Relaxed structures: Ca2Os2Ge2C

In Ca2Os2Ge2C, a fraction x of the Ge atoms was replaced by Si. Every composition used one cell of 7 atoms with 2 of these sites, and the atoms and the lattice relaxed.

Ca2Os2Ge2C (C2/m), relaxed in r2SCAN+SOC (our DFT code):
{"group": "C2/m", "cell": {"a": 11.061, "b": 4.134, "c": 7.138, "beta": 128.94}, "sites": [["C", "2a", 0, 0, 0], ["Ca", "4i", 0.067, 0.5, 0.2949], ["Ge", "4i", 0.1557, 0, 0.7032], ["Os", "4i", 0.1989, 0, 0.0881]]}

Ca2Os2Ge2C (C2/m), relaxed in SCAN+rVV10 (VASP):
{"group": "C2/m", "cell": {"a": 11.055, "b": 4.132, "c": 7.109, "beta": 129.6}, "sites": [["C", "2a", 0, 0, 0], ["Ca", "4i", 0.0671, 0.5, 0.2958], ["Ge", "4i", 0.1568, 0, 0.7052], ["Os", "4i", 0.1994, 0, 0.089]]}

Ca2Os2SiGeC (Cm), relaxed in PBEsol (our DFT code):
{"group": "Cm", "cell": {"a": 10.985, "b": 4.08, "c": 7.072, "beta": 129.77}, "sites": [["C", "2a", 0.4975, 0.5, 0.995], ["Ca", "2a", 0.0682, 0.5, 0.2953], ["Ca", "2a", 0.4305, 0, 0.7025], ["Ge", "2a", 0.3531, 0.5, 0.3067], ["Os", "2a", 0.1987, 0, 0.0857], ["Os", "2a", 0.2953, 0.5, 0.9038], ["Si", "2a", 0.1568, 0, 0.7109]]}

Ca2Os2SiGeC (Cm), relaxed in r2SCAN+SOC (our DFT code):
{"group": "Cm", "cell": {"a": 11.047, "b": 4.105, "c": 7.125, "beta": 129.75}, "sites": [["C", "2a", 0.4975, 0.5, 0.995], ["Ca", "2a", 0.0679, 0.5, 0.2958], ["Ca", "2a", 0.4306, 0, 0.7015], ["Ge", "2a", 0.3509, 0.5, 0.3024], ["Os", "2a", 0.198, 0, 0.0855], ["Os", "2a", 0.2959, 0.5, 0.9038], ["Si", "2a", 0.1592, 0, 0.7159]]}

Ca2Os2SiGeC (Cm), relaxed in SCAN+rVV10 (VASP):
{"group": "Cm", "cell": {"a": 11.002, "b": 4.1, "c": 7.094, "beta": 130.03}, "sites": [["C", "2a", 0.4978, 0.5, 0], ["Ca", "2a", 0.0683, 0.5, 0.8395], ["Ca", "2a", 0.431, 0, 0.16], ["Ge", "2a", 0.3493, 0.5, 0.3981], ["Os", "2a", 0.1987, 0, 0.3115], ["Os", "2a", 0.2958, 0.5, 0.6876], ["Si", "2a", 0.1591, 0, 0.6033]]}

Ca2Os2SiGeC (Cm), relaxed in HSE06 (our DFT code):
{"group": "Cm", "cell": {"a": 11.013, "b": 4.104, "c": 7.135, "beta": 129.85}, "sites": [["C", "2a", 0.4973, 0.5, 0.9944], ["Ca", "2a", 0.0683, 0.5, 0.2958], ["Ca", "2a", 0.4304, 0, 0.7021], ["Ge", "2a", 0.3511, 0.5, 0.3007], ["Os", "2a", 0.1978, 0, 0.0856], ["Os", "2a", 0.2959, 0.5, 0.9038], ["Si", "2a", 0.1592, 0, 0.7176]]}

Ca2Os2Si2C (C2/m), relaxed in PBEsol (our DFT code):
{"group": "C2/m", "cell": {"a": 10.871, "b": 4.053, "c": 7.059, "beta": 129.91}, "sites": [["C", "2a", 0, 0, 0], ["Ca", "4i", 0.0703, 0.5, 0.8419], ["Os", "4i", 0.2035, 0, 0.314], ["Si", "4i", 0.1505, 0, 0.5961]]}

Ca2Os2Si2C (C2/m), relaxed in r2SCAN+SOC (our DFT code):
{"group": "C2/m", "cell": {"a": 10.953, "b": 4.077, "c": 7.112, "beta": 130.05}, "sites": [["C", "2a", 0, 0, 0], ["Ca", "4i", 0.07, 0.5, 0.8408], ["Os", "4i", 0.2029, 0, 0.313], ["Si", "4i", 0.1527, 0, 0.596]]}

Ca2Os2Si2C (C2/m), relaxed in SCAN+rVV10 (VASP):
{"group": "C2/m", "cell": {"a": 10.863, "b": 4.068, "c": 7.079, "beta": 129.95}, "sites": [["C", "2a", 0, 0, 0], ["Ca", "4i", 0.0698, 0.5, 0.8407], ["Os", "4i", 0.2034, 0, 0.3143], ["Si", "4i", 0.1521, 0, 0.5964]]}

Ca2Os2Si2C (C2/m), relaxed in HSE06 (our DFT code):
{"group": "C2/m", "cell": {"a": 10.953, "b": 4.069, "c": 7.115, "beta": 130.25}, "sites": [["C", "2a", 0, 0, 0], ["Ca", "4i", 0.0705, 0.5, 0.8415], ["Os", "4i", 0.2026, 0, 0.3127], ["Si", "4i", 0.1528, 0, 0.5947]]}
